Relaxed crystal structures

IOCl (R-3), relaxed in HSE06+D3:
{"group": "R-3", "cell": {"a": 16.958, "c": 5.538}, "sites": [["I", "18f", 0.0633, 0.4574, 0.1642], ["Cl", "18f", 0.0387, 0.1639, 0.8062], ["O", "18f", 0.0262, 0.6067, 0.1523]]}

PtI2 (R-3), relaxed in HSE06+D3:
{"group": "R-3", "cell": {"a": 14.189, "c": 9.479}, "sites": [["Pt", "18f", 0.1704, 0.1104, 0.1634], ["I", "18f", 0.2779, 0.0509, -0.002], ["I", "18f", 0.172, 0.1115, 0.6783]]}

TiO2 (R-3), relaxed in HSE06+D3:
{"group": "R-3", "cell": {"a": 10.216, "c": 7.178}, "sites": [["Ti", "18f", 0.2299, 0.3313, 0.5194], ["O", "18f", 0.3736, 0.2769, 0.3605], ["O", "18f", 0.051, 0.204, 0.3559]]}

HfO2 (R-3), relaxed in HSE06+D3:
{"group": "R-3", "cell": {"a": 9.4, "c": 8.574}, "sites": [["Hf", "18f", 0.1301, 0.4089, 0.0039], ["O", "18f", 0.2346, 0.0343, 0.1035], ["O", "18f", 0.165, 0.4582, 0.277]]}

SbTeI (R-3), relaxed in HSE06+D3:
{"group": "R-3", "cell": {"a": 23.795, "c": 4.172}, "sites": [["Sb", "18f", 0.2506, 0.1434, 0.4129], ["Te", "18f", 0.338, 0.0948, 0.4129], ["I", "18f", 0.1748, 0.0327, 0.9248]]}

AuOCl (R-3), relaxed in HSE06+D3:
{"group": "R-3", "cell": {"a": 13.578, "c": 6.354}, "sites": [["Au", "18f", 0.059, 0.4708, 0.1747], ["Cl", "18f", 0.1528, 0.5556, 0.4693], ["O", "18f", 0.0139, 0.587, 0.1141]]}

AuOCl (R-3), relaxed in r2SCAN:
{"group": "R-3", "cell": {"a": 13.683, "c": 6.468}, "sites": [["Au", "18f", 0.0588, 0.4697, 0.1733], ["Cl", "18f", 0.1512, 0.5526, 0.4676], ["O", "18f", 0.0118, 0.5857, 0.1166]]}

GeSi2 (R-3), relaxed in HSE06+D3:
{"group": "R-3", "cell": {"a": 14.455, "c": 5.903}, "sites": [["Ge", "18f", 0.1746, 0.0372, 0.0651], ["Si", "18f", 0.1384, 0.9717, 0.4472], ["Si", "18f", 0.3375, 0.0548, 0.917]]}

Si2As (R-3), relaxed in HSE06+D3:
{"group": "R-3", "cell": {"a": 18.1, "c": 3.836}, "sites": [["Si", "18f", 0.3203, 0.0969, 0.1139], ["Si", "18f", 0.2456, 0.0211, 0.6207], ["As", "18f", 0.1102, 0.005, 0.6957]]}

As2Te (R-3), relaxed in HSE06+D3:
{"group": "R-3", "cell": {"a": 17.022, "c": 5.111}, "sites": [["As", "18f", 0.1392, 0.1201, 0.3713], ["As", "18f", 0.2698, 0.2366, 0.6344], ["Te", "18f", 0.5624, 0.4883, 0.3154]]}

Mg2Si (R-3), relaxed in r2SCAN:
{"group": "R-3", "cell": {"a": 11.756, "c": 10.905}, "sites": [["Si", "18f", 0.1357, 0.415, 0.0052], ["Mg", "18f", 0.2356, 0.0485, 0.0956], ["Mg", "18f", 0.1499, 0.4365, 0.2583]]}

AuSiAs (R-3), relaxed in HSE06+D3:
{"group": "R-3", "cell": {"a": 14.848, "c": 5.965}, "sites": [["As", "18f", 0.1618, 0.0164, 0.0616], ["Si", "18f", 0.1404, 0.9786, 0.4529], ["Au", "18f", 0.3309, 0.0796, 0.8693]]}
